Relaxed structures from a DFT study of the Al vacancy at the threading mixed (a+c) dislocation in AlN (P63mc)

They can include metastable forms and reference structures, such as a clean host or a free molecule. Learned potentials proposed many of the starting structures, and made any amorphous part.

The defect in the dipole's cell (Al335N336, charge -2, net moment 1 μB), relaxed in r2SCAN:
671
Lattice="18.421 -18.8895 1.8583 18.7425 18.8895 -2.6399 0 0 9.9566" pbc="T T T"
N 21.314 8.982 -1.516
N 16.707 11.736 -1.473
N 22.889 11.659 -1.543
Al 27.478 7.265 -1.377
N 19.827 11.697 -1.426
N 15.296 14.491 -1.382
Al 25.934 9.864 -1.26
N 18.456 14.417 -1.258
N 21.546 14.378 -1.285
Al 24.44 7.21 -1.058
Al 13.499 9.944 -1.139
Al 26.066 4.582 -0.98
Al 15.117 7.204 -0.988
Al 22.876 9.874 -0.99
Al 24.455 12.525 -1.018
N 17.296 17.148 -0.991
N 20.377 17.097 -0.99
Al 18.268 7.213 -0.872
Al 21.377 7.201 -0.893
Al 16.656 9.92 -0.936
Al 19.788 9.896 -0.885
Al 15.136 12.656 -0.938
Al 16.847 4.514 -0.783
Al 23.047 4.519 -0.81
Al 18.293 12.602 -0.799
Al 21.399 12.572 -0.823
Al 34.48 0.983 -0.683
Al 31.456 1.19 -0.666
Al 27.912 2.063 -0.72
Al 19.973 4.516 -0.749
Al 18.701 1.818 -0.56
Al 21.796 1.816 -0.577
Al 24.881 1.848 -0.643
Al 16.934 15.335 -0.619
Al 20.05 15.286 -0.587
Al 29.569 -0.447 -0.507
N 31.814 4.664 -0.496
Al 23.61 -0.88 -0.354
Al 26.672 -0.795 -0.366
Al 18.882 18.012 -0.298
Al 33.355 3.711 -0.237
Al 25.468 -3.561 -0.074
Al 9.438 0.451 -0.067
N 30.391 -4.305 -0.017
Al 3.479 0.868 0.048
N 7.087 4.413 -0.017
Al 28.662 -3.461 0.123
Al 6.542 0.777 0.051
Al 27.192 -6.242 0.219
Al 13.182 -3.679 0.234
N 28.939 4.697 0.288
N 8.833 7.098 0.312
Al 5.413 3.538 0.379
Al 30.496 3.86 0.53
N 10.372 4.268 0.489
N 27.445 7.268 0.502
N 10.407 9.915 0.476
Al 30.358 -6.124 0.563
N 8.71 -4.661 0.631
Al 8.611 3.432 0.602
N 25.899 9.888 0.625
Al 11.766 -6.369 0.699
Al 7.187 6.207 0.703
N 11.967 7.112 0.667
N 7.164 -7.266 0.794
N 24.424 7.211 0.829
N 13.522 9.94 0.778
N 32.637 -1.613 0.881
N 26.094 4.559 0.903
Al 29.032 6.406 0.906
N 15.132 7.189 0.925
N 22.854 9.889 0.902
N 24.41 12.563 0.87
Al 10.251 -9.011 0.968
Al 10.267 -3.88 0.996
N 13.686 4.409 0.977
N 18.278 7.205 1.032
N 21.376 7.199 1.003
N 16.668 9.919 0.972
N 19.783 9.902 1.015
N 15.157 12.664 0.972
Al 32.221 -3.418 1.085
N 16.867 4.493 1.126
N 23.066 4.507 1.082
Al 10.361 6.124 1.053
Al 27.478 9.014 1.054
N 18.285 12.617 1.105
N 21.371 12.596 1.074
Al 8.739 -6.412 1.201
N 5.811 -4.572 1.165
N 34.508 1.025 1.221
N 31.498 1.296 1.201
N 27.965 1.999 1.158
N 19.991 4.503 1.153
Al 11.938 8.975 1.21
N 29.55 -0.505 1.347
N 12.507 1.611 1.34
N 15.617 1.762 1.328
N 18.718 1.799 1.343
N 21.811 1.8 1.324
N 24.895 1.824 1.255
Al 26.002 6.348 1.344
N 20.009 15.318 1.315
N 16.903 15.356 1.288
Al 13.56 6.259 1.431
Al 24.416 8.983 1.386
Al 13.517 11.789 1.37
N 7.789 -1.966 1.5
N 23.618 -0.899 1.545
N 26.664 -0.816 1.514
Al 27.721 3.799 1.5
Al 15.078 9.023 1.47
Al 22.908 11.652 1.546
N 4.716 -1.835 1.599
N 11.327 -1.324 1.64
N 14.362 -0.993 1.644
N 17.451 -0.919 1.582
N 20.537 -0.909 1.553
Al 34.243 -0.8 1.575
Al 12.169 3.438 1.554
N 33.375 3.773 1.64
Al 16.724 6.314 1.612
Al 22.947 6.303 1.571
Al 18.226 9.012 1.593
Al 21.338 8.988 1.567
Al 16.689 11.727 1.598
N 18.851 18.052 1.601
N 22.309 -14.389 1.697
N 19.188 -14.34 1.69
Al 7.372 -3.747 1.727
Al 31.309 -0.523 1.746
Al 15.334 3.582 1.732
Al 24.656 3.632 1.677
Al 19.853 6.309 1.653
Al 19.824 11.688 1.653
Al 15.25 14.46 1.688
N 16.127 -14.272 1.794
N 19.252 -3.615 1.766
N 22.355 -3.619 1.755
N 25.493 -3.584 1.834
N 9.413 0.484 1.796
Al 18.47 3.612 1.795
Al 21.577 3.609 1.779
Al 18.427 14.396 1.816
Al 21.53 14.357 1.797
Al 18.822 -17.977 1.918
N 20.919 -11.688 1.855
N 24.072 -11.737 1.93
N 17.817 -11.647 1.926
N 19.423 -8.993 1.944
N 22.545 -9.02 1.936
N 20.941 -6.318 1.882
N 24.07 -6.318 1.934
N 16.181 -3.632 1.868
N 6.552 0.817 1.941
N 3.503 0.897 1.947
Al 26.529 1.02 1.911
Al 29.674 1.51 1.945
N 17.843 -6.308 1.956
Al 4.378 -3.643 1.976
N 28.69 -3.474 2.013
Al 14.137 0.835 2.021
Al 17.214 0.898 2.006
Al 20.307 0.906 1.997
Al 23.41 0.921 1.968
Al 33.029 1.999 1.988
N 16.333 -8.98 2.099
N 25.694 -9.026 2.071
N 27.224 -6.255 2.129
N 13.157 -3.753 2.101
Al 17.271 17.13 2.087
Al 20.348 17.075 2.086
Al 17.624 -15.255 2.239
Al 20.706 -15.296 2.189
N 14.748 -11.607 2.157
N 14.779 -6.335 2.173
Al 19.034 -1.803 2.224
Al 22.124 -1.798 2.208
Al 25.222 -1.748 2.229
Al 28.298 -1.604 2.172
Al 11.173 0.524 2.185
Al 15.959 -1.824 2.291
Al 9.489 -1.495 2.338
Al 6.333 -1.018 2.276
Al 3.225 -0.924 2.323
N 5.438 3.573 2.287
N 30.415 3.575 2.301
Al 19.349 -12.585 2.417
Al 22.458 -12.618 2.413
N 13.262 -8.962 2.417
Al 20.828 -4.507 2.39
Al 23.957 -4.489 2.425
Al 12.906 -1.965 2.4
Al 20.974 -9.905 2.501
Al 19.405 -7.203 2.519
Al 22.512 -7.209 2.503
N 30.407 -6.137 2.488
Al 17.748 -4.508 2.456
N 8.622 3.434 2.491
Al 16.286 -12.548 2.567
N 11.706 -11.576 2.612
Al 17.886 -9.887 2.587
Al 24.101 -9.928 2.56
Al 25.656 -7.187 2.622
N 11.715 -6.332 2.578
Al 27.151 -4.387 2.592
Al 8.184 1.591 2.65
Al 5.097 1.742 2.647
Al 2.01 1.802 2.636
Al 31.934 4.595 2.621
N 7.216 6.225 2.613
Al 16.342 -7.209 2.676
Al 14.723 -4.551 2.651
Al 14.825 -9.87 2.831
Al 27.245 -9.944 2.763
N 10.203 -8.983 2.848
N 10.144 -3.652 2.766
N 29.007 6.271 2.788
Al 13.266 -12.505 2.903
Al 28.803 -7.112 2.884
N 27.439 8.961 2.933
Al 13.296 -7.209 2.993
N 32.165 -3.45 2.961
Al 7.086 4.374 3.045
N 10.417 6.123 2.976
N 8.687 -6.356 3.079
Al 11.705 -4.55 3.098
Al 30.423 -4.283 3.085
N 11.973 8.957 3.127
Al 11.787 -9.858 3.239
N 25.954 6.308 3.223
N 13.588 6.241 3.342
N 24.378 8.963 3.274
N 13.546 11.785 3.286
Al 10.263 -7.246 3.444
N 12.148 3.45 3.446
N 27.657 3.696 3.372
Al 8.802 7.089 3.372
N 15.097 9.015 3.381
N 22.892 11.655 3.435
N 34.231 -0.753 3.467
N 16.72 6.299 3.517
N 22.908 6.28 3.465
N 18.225 9.009 3.496
N 21.319 8.981 3.463
Al 10.381 9.917 3.537
N 16.706 11.739 3.506
N 7.278 -3.662 3.594
N 31.317 -0.524 3.604
N 15.312 3.562 3.639
N 24.602 3.593 3.565
Al 10.424 4.3 3.577
Al 29.395 4.494 3.645
N 19.829 6.293 3.553
Al 27.544 7.188 3.58
N 19.828 11.696 3.553
N 15.288 14.5 3.603
Al 8.83 -4.624 3.746
N 18.436 3.588 3.699
N 21.531 3.58 3.678
Al 11.95 7.127 3.727
Al 25.953 9.839 3.715
N 18.455 14.418 3.721
N 21.546 14.376 3.693
N 18.849 -17.949 3.818
N 26.46 0.965 3.818
N 29.554 1.294 3.815
Al 13.5 9.946 3.839
Al 7.218 -7.257 3.892
N 4.317 -3.6 3.869
N 14.11 0.802 3.917
N 17.177 0.866 3.906
N 20.261 0.875 3.899
N 23.355 0.885 3.872
N 32.99 2.059 3.876
Al 24.465 7.2 3.922
N 28.214 -1.683 4.026
Al 32.643 -1.627 3.984
Al 13.665 4.454 4.038
Al 26.146 4.571 3.972
Al 15.118 7.204 3.99
Al 16.657 9.921 4.042
Al 22.884 9.868 3.987
Al 24.461 12.516 3.959
Al 15.134 12.663 4.041
N 20.38 17.097 3.989
N 17.305 17.152 3.991
N 20.73 -15.267 4.093
N 17.647 -15.223 4.137
N 18.992 -1.834 4.123
N 22.082 -1.831 4.109
N 25.176 -1.793 4.131
N 11.156 0.556 4.061
Al 18.272 7.213 4.106
Al 21.387 7.198 4.085
Al 19.791 9.894 4.093
N 15.918 -1.86 4.188
N 9.431 -1.382 4.241
N 6.28 -0.965 4.179
N 3.179 -0.88 4.224
Al 16.851 4.514 4.195
Al 19.984 4.516 4.229
Al 23.081 4.514 4.163
Al 18.293 12.603 4.18
Al 21.402 12.569 4.155
N 19.358 -12.56 4.315
N 22.475 -12.594 4.316
Al 5.826 -4.597 4.262
N 20.799 -4.527 4.29
N 23.94 -4.516 4.332
N 12.886 -2.018 4.279
Al 34.458 1.009 4.299
Al 24.891 1.853 4.345
Al 27.953 2.018 4.276
N 20.973 -9.894 4.401
N 19.384 -7.207 4.416
N 22.504 -7.217 4.407
N 17.708 -4.531 4.35
Al 29.603 -0.556 4.428
Al 31.368 1.271 4.355
Al 12.508 1.676 4.41
Al 15.604 1.793 4.402
Al 18.702 1.818 4.419
Al 21.799 1.818 4.403
N 31.765 4.772 4.413
Al 16.929 15.34 4.357
Al 20.05 15.285 4.391
Al 17.35 -17.036 4.529
N 16.283 -12.513 4.456
N 17.872 -9.871 4.48
N 24.113 -9.924 4.468
N 25.666 -7.202 4.534
N 14.663 -4.581 4.535
N 27.159 -4.421 4.509
N 8.137 1.652 4.542
N 1.973 1.843 4.536
N 5.061 1.788 4.547
N 16.303 -7.213 4.565
Al 7.737 -2.042 4.598
Al 20.525 -0.89 4.63
Al 23.612 -0.875 4.626
Al 26.691 -0.795 4.61
N 27.273 -9.958 4.68
N 14.794 -9.859 4.716
Al 4.684 -1.867 4.676
Al 11.294 -1.209 4.736
Al 14.349 -0.952 4.719
Al 17.438 -0.895 4.659
Al 18.885 18.012 4.681
Al 19.212 -14.374 4.775
Al 22.322 -14.417 4.771
N 13.233 -12.492 4.758
N 28.837 -7.14 4.801
Al 19.244 -3.598 4.843
Al 22.346 -3.598 4.827
Al 33.219 3.767 4.772
Al 16.167 -14.317 4.91
Al 20.927 -11.702 4.933
N 13.239 -7.231 4.877
Al 25.492 -3.556 4.897
Al 9.438 0.451 4.913
Al 17.841 -11.666 5.015
Al 24.063 -11.748 4.998
Al 19.431 -8.994 5.025
Al 22.539 -9.017 5.01
Al 17.849 -6.299 5.039
Al 20.937 -6.305 4.959
Al 24.058 -6.301 5.006
N 11.623 -4.63 4.966
N 30.414 -4.281 4.988
Al 16.182 -3.608 4.952
Al 6.541 0.777 5.029
Al 3.477 0.869 5.026
N 7.084 4.411 4.961
N 11.739 -9.883 5.117
Al 25.675 -9.021 5.136
Al 16.357 -8.986 5.189
Al 27.207 -6.222 5.188
Al 13.182 -3.682 5.212
Al 28.726 -3.352 5.174
Al 14.785 -11.648 5.261
N 10.205 -7.28 5.323
Al 14.8 -6.323 5.267
N 8.831 7.094 5.29
Al 5.41 3.537 5.357
Al 13.306 -8.993 5.511
Al 30.361 -6.119 5.543
N 10.372 4.267 5.467
N 28.964 4.638 5.457
N 27.436 7.26 5.456
N 10.406 9.906 5.453
N 8.711 -4.672 5.607
Al 8.609 3.431 5.58
N 11.967 7.109 5.645
N 25.896 9.888 5.598
Al 11.799 -11.653 5.727
Al 11.768 -6.378 5.678
Al 7.185 6.205 5.68
N 7.173 -7.284 5.772
N 26.053 4.559 5.847
N 24.426 7.21 5.809
N 13.523 9.935 5.756
N 24.409 12.563 5.846
Al 10.264 -9.033 5.949
N 32.67 -1.592 5.878
Al 29.023 6.397 5.878
N 15.133 7.187 5.904
N 16.668 9.918 5.95
N 22.854 9.888 5.879
Al 10.268 -3.891 5.97
N 13.686 4.409 5.955
Al 10.36 6.122 6.031
N 18.278 7.204 6.01
N 21.377 7.197 5.981
Al 27.473 9.005 6.019
N 19.783 9.902 5.993
N 15.155 12.66 5.95
N 5.814 -4.578 6.143
Al 32.197 -3.391 6.057
N 16.867 4.492 6.103
N 19.991 4.502 6.129
N 23.064 4.5 6.058
N 18.285 12.616 6.083
N 21.371 12.595 6.052
Al 8.744 -6.424 6.179
N 29.663 -1.079 6.174
N 34.501 1.029 6.2
N 24.917 1.814 6.248
N 28.014 1.933 6.152
Al 11.938 8.971 6.188
N 31.408 1.276 6.252
N 12.507 1.611 6.319
N 15.618 1.762 6.306
N 18.72 1.798 6.322
N 21.816 1.797 6.305
Al 26.004 6.339 6.315
Al 13.515 11.782 6.348
N 20.009 15.316 6.292
N 16.901 15.352 6.264
N 17.313 -16.992 6.427
Al 27.635 3.728 6.393
Al 13.561 6.257 6.409
Al 15.079 9.021 6.448
Al 24.416 8.982 6.363
N 7.791 -1.971 6.477
N 20.54 -0.91 6.531
N 23.628 -0.905 6.525
N 26.714 -0.862 6.516
Al 12.168 3.438 6.532
Al 22.947 6.299 6.544
Al 21.339 8.987 6.544
Al 22.908 11.651 6.523
N 4.718 -1.838 6.577
N 11.329 -1.322 6.619
N 14.364 -0.992 6.621
N 17.452 -0.918 6.56
Al 34.248 -0.797 6.556
N 33.293 3.788 6.645
Al 16.724 6.313 6.589
Al 19.853 6.308 6.63
Al 18.226 9.011 6.57
Al 16.689 11.726 6.575
Al 19.825 11.687 6.631
N 18.846 18.049 6.58
N 22.304 -14.391 6.676
N 19.173 -14.342 6.673
Al 7.375 -3.753 6.703
N 19.252 -3.615 6.743
N 22.354 -3.621 6.732
Al 31.249 -0.549 6.731
Al 15.334 3.582 6.71
Al 24.649 3.626 6.662
Al 15.245 14.456 6.656
N 16.091 -14.276 6.798
N 20.913 -11.69 6.834
N 16.181 -3.631 6.846
N 25.489 -3.604 6.808
N 9.412 0.482 6.775
Al 18.47 3.612 6.772
Al 21.575 3.607 6.756
Al 18.426 14.394 6.792
Al 21.53 14.356 6.775
Al 18.814 -17.972 6.894
N 24.068 -11.741 6.908
N 17.807 -11.647 6.907
N 19.419 -8.994 6.923
N 22.542 -9.023 6.915
N 17.842 -6.307 6.934
N 20.939 -6.319 6.86
N 24.066 -6.326 6.913
N 6.552 0.816 6.919
N 3.502 0.896 6.925
Al 23.419 0.916 6.946
Al 26.567 0.983 6.895
Al 33.014 1.984 6.929
N 25.688 -9.038 7.047
Al 4.38 -3.647 6.954
Al 14.137 0.836 6.999
Al 17.215 0.898 6.984
Al 20.31 0.904 6.975
Al 29.781 2.002 6.974
N 14.725 -11.591 7.148
N 16.33 -8.975 7.079
N 27.21 -6.293 7.099
N 13.157 -3.75 7.079
N 28.669 -3.581 7.085
Al 17.262 17.12 7.062
Al 20.345 17.073 7.064
Al 17.595 -15.253 7.225
Al 20.696 -15.295 7.167
N 14.778 -6.332 7.151
Al 19.035 -1.803 7.202
Al 22.127 -1.8 7.185
Al 25.231 -1.765 7.198
Al 28.335 -1.704 7.226
Al 11.172 0.523 7.164
Al 15.96 -1.823 7.269
Al 9.493 -1.505 7.317
Al 6.335 -1.021 7.254
Al 3.227 -0.925 7.301
N 5.436 3.572 7.265
Al 19.339 -12.586 7.395
Al 22.453 -12.62 7.391
N 13.254 -8.952 7.394
Al 17.748 -4.508 7.434
Al 20.826 -4.508 7.367
Al 23.949 -4.497 7.401
Al 12.908 -1.962 7.377
N 30.185 3.761 7.374
Al 16.26 -12.544 7.543
Al 20.97 -9.907 7.479
Al 24.097 -9.935 7.538
Al 19.403 -7.204 7.498
Al 22.507 -7.213 7.481
N 30.408 -6.16 7.462
N 8.62 3.433 7.469
Al 31.782 4.584 7.513
N 11.683 -11.553 7.602
Al 17.88 -9.887 7.566
Al 25.646 -7.206 7.598
N 11.71 -6.326 7.556
Al 14.723 -4.548 7.628
Al 27.11 -4.452 7.569
Al 8.184 1.589 7.628
Al 5.097 1.741 7.625
Al 2.009 1.802 7.614
N 7.215 6.223 7.59
Al 27.243 -9.949 7.741
Al 16.34 -7.206 7.655
N 10.141 -3.646 7.738
Al 14.816 -9.862 7.811
N 10.194 -8.973 7.828
N 28.921 6.431 7.75
Al 13.219 -12.523 7.902
Al 28.8 -7.124 7.859
N 32.156 -3.451 7.94
N 27.411 9.005 7.907
Al 13.292 -7.202 7.971
Al 30.401 -4.304 8.041
Al 7.085 4.373 8.023
N 10.416 6.123 7.954
N 8.683 -6.35 8.057
Al 11.703 -4.544 8.076
N 11.972 8.956 8.105
Al 11.779 -9.843 8.219
N 25.93 6.319 8.211
N 27.464 3.663 8.257
N 13.587 6.241 8.32
N 24.369 8.972 8.254
N 13.544 11.782 8.267
Al 10.259 -7.239 8.424
N 12.148 3.45 8.424
Al 28.978 4.695 8.399
N 22.893 6.281 8.441
Al 8.801 7.087 8.35
N 15.096 9.015 8.36
N 34.212 -0.768 8.452
N 16.717 6.298 8.495
N 19.823 6.292 8.531
N 18.223 9.008 8.474
Al 10.379 9.914 8.515
N 7.276 -3.661 8.571
N 31.26 -0.556 8.604
N 15.31 3.562 8.617
N 24.551 3.593 8.557
Al 10.424 4.299 8.556
Al 8.83 -4.62 8.725
N 18.429 3.587 8.676
N 21.512 3.577 8.656
Al 11.949 7.127 8.705
N 18.845 -17.947 8.797
N 4.317 -3.601 8.846
N 23.35 0.876 8.847
N 26.464 0.949 8.796
N 29.6 1.423 8.81
N 33.031 2.037 8.814
Al 7.218 -7.258 8.868
Al 32.61 -1.665 8.93
N 14.11 0.802 8.895
N 17.176 0.866 8.884
N 20.259 0.872 8.876
N 11.155 0.556 9.04
Al 13.663 4.454 9.016
N 20.723 -15.268 9.071
N 17.626 -15.223 9.121
N 18.991 -1.835 9.101
N 22.08 -1.834 9.087
N 25.175 -1.806 9.099
N 28.263 -1.684 9.104
Al 5.826 -4.597 9.24
N 15.917 -1.859 9.166
N 9.431 -1.384 9.221
N 6.279 -0.965 9.157
N 3.178 -0.881 9.202
N 19.35 -12.561 9.293
N 22.471 -12.595 9.294
N 17.706 -4.532 9.329
N 20.795 -4.529 9.268
N 23.928 -4.521 9.31
N 12.887 -2.016 9.257
N 16.265 -12.511 9.432
N 20.97 -9.896 9.38
N 24.11 -9.928 9.447
N 19.381 -7.208 9.395
N 22.5 -7.22 9.386
Al 12.508 1.676 9.388
Al 15.603 1.793 9.38
Al 17.347 -17.037 9.509
N 17.867 -9.873 9.459
N 16.301 -7.213 9.544
N 25.657 -7.214 9.513
N 14.662 -4.579 9.513
N 27.107 -4.458 9.483
N 8.137 1.652 9.52
N 1.976 1.843 9.514
N 5.062 1.788 9.525
Al 7.736 -2.042 9.576
Al 17.438 -0.895 9.638
Al 20.524 -0.891 9.608
Al 19.202 -14.375 9.75
Al 22.319 -14.419 9.748
N 27.27 -9.961 9.659
N 14.785 -9.856 9.698
Al 4.683 -1.868 9.654
Al 11.295 -1.209 9.714
Al 14.349 -0.951 9.698
N 13.191 -12.488 9.791
N 28.828 -7.145 9.78
Al 19.242 -3.599 9.822
Al 22.339 -3.6 9.807
Al 16.13 -14.318 9.864
Al 20.923 -11.703 9.91
N 13.238 -7.221 9.855
Al 20.934 -6.307 9.938
N 11.619 -4.622 9.944
Al 16.182 -3.607 9.931
Al 24.061 -11.75 9.976
Al 17.832 -11.67 9.989
Al 19.428 -8.996 10.003
Al 22.537 -9.019 9.988
Al 17.848 -6.3 10.017
Al 24.053 -6.305 9.985
N 11.73 -9.848 10.098
Al 25.671 -9.027 10.116
Al 14.772 -11.648 10.229
Al 16.353 -8.987 10.166
Al 14.801 -6.319 10.246
N 10.2 -7.263 10.303
Al 13.305 -8.98 10.491
Al 11.763 -11.603 10.7
N 17.323 -16.997 11.407
